Relaxed point defects in CaLa5S8 (I-4)

Each is one defect in a periodic cell, named by the atoms that it adds and removes. Nearby atoms may have rearranged, and its site needn't be the most stable one. Unless it was free, the lattice is the bulk crystal's, which may come from another functional.

One La vacancy (Ca4La19S32), relaxed in r2SCAN:
55
Lattice="-8.7251 8.7251 0 0 -8.7251 -8.7558 -17.4503 -17.4503 -17.5116" pbc="T T T"
S -22.42 -15.869 -22.318
Ca -21.798 -13.082 -21.853
S -15.816 -21.177 -21.361
La -18.534 -19.699 -20.887
S -15.899 -18.106 -20.219
S -19.011 -16.84 -20.218
S -21.157 -11.536 -19.182
La -23.977 -11.948 -18.607
La -19.564 -14.171 -18.514
S -16.814 -14.722 -18.04
S -18.087 -11.453 -18.04
Ca -17.445 -17.466 -17.548
S -11.535 -16.831 -17.096
S -23.366 -9.344 -17.096
La -14.344 -15.218 -16.349
La -20.557 -10.958 -16.349
S -11.502 -13.749 -15.796
S -14.516 -12.406 -15.779
S -18.132 -10.153 -14.866
S -16.789 -7.139 -14.85
La -15.32 -9.981 -14.297
La -19.622 -7.606 -14.274
S -12.469 -10.278 -13.549
S -13.707 -7.172 -13.549
Ca -13.103 -4.368 -13.097
S -7.161 -12.459 -12.666
S -19.015 -4.991 -12.666
La -9.865 -10.889 -12.038
La -16.311 -6.561 -12.038
S -7.164 -9.335 -11.462
S -10.277 -8.069 -11.463
La -13.088 -8.725 -10.945
S -13.744 -5.914 -10.426
S -12.477 -2.802 -10.428
La -10.924 -5.502 -9.851
La -15.337 -3.279 -9.758
S -8.096 -5.927 -9.224
S -9.354 -2.798 -9.224
Ca -8.731 -8.71 -8.792
S -2.781 -8.118 -8.327
S -14.669 -0.607 -8.327
La -5.482 -6.535 -7.615
La -11.968 -2.19 -7.615
S -2.935 -5.044 -7.024
S -5.949 -3.701 -7.04
La -8.725 -4.363 -6.567
S -9.387 -1.586 -6.094
S -8.044 1.428 -6.11
La -6.553 -1.119 -5.519
La -10.855 1.256 -5.541
S -3.756 -1.582 -4.807
S -10.36 3.726 -3.85
La -7.642 2.249 -3.375
La -4.363 0 -2.189
S -4.973 2.802 -1.672

One S vacancy (Ca4La20S31), relaxed in r2SCAN:
55
Lattice="-8.7251 8.7251 0 0 -8.7251 -8.7558 -17.4503 -17.4503 -17.5116" pbc="T T T"
La -17.454 -21.811 -24.064
S -22.564 -15.902 -22.359
Ca -21.829 -13.103 -21.901
S -15.876 -21.201 -21.461
S -15.907 -18.114 -20.192
S -18.988 -16.79 -20.191
S -21.151 -11.531 -19.199
La -19.617 -14.215 -18.631
La -23.982 -11.974 -18.641
S -18.051 -11.546 -17.95
S -16.842 -14.743 -17.768
Ca -17.458 -17.506 -17.584
S -11.519 -16.843 -17.091
S -23.406 -9.316 -17.07
La -14.144 -15.249 -16.433
La -20.671 -10.923 -16.377
S -11.535 -13.75 -15.815
S -14.622 -12.426 -15.811
S -18.102 -10.276 -14.84
S -16.8 -7.163 -14.81
La -15.278 -9.839 -14.263
La -19.647 -7.598 -14.259
S -12.462 -10.304 -13.565
S -13.691 -7.169 -13.568
Ca -13.081 -4.379 -13.125
S -7.163 -12.477 -12.717
S -19.032 -4.969 -12.709
La -9.839 -10.893 -12.023
La -16.347 -6.546 -11.966
S -7.189 -9.394 -11.442
S -10.277 -8.069 -11.44
La -13.086 -8.721 -10.953
S -13.771 -5.882 -10.494
S -12.423 -2.809 -10.451
La -10.914 -5.485 -9.896
La -15.252 -3.24 -9.885
S -8.112 -5.938 -9.193
S -9.341 -2.815 -9.174
Ca -8.727 -8.726 -8.765
S -2.799 -8.111 -8.343
S -14.667 -0.603 -8.331
La -5.479 -6.534 -7.628
La -11.94 -2.184 -7.623
S -2.811 -5.031 -7.058
S -5.888 -3.707 -7.055
La -8.724 -4.333 -6.563
S -9.332 -1.382 -6.097
La -6.504 -1.172 -5.504
La -10.899 1.128 -5.508
S -3.718 -1.562 -4.791
S -10.276 3.731 -3.967
La -1.121 -2.19 -3.26
La -7.625 2.18 -3.255
La -4.372 0.003 -2.205
S -5.01 2.822 -1.71
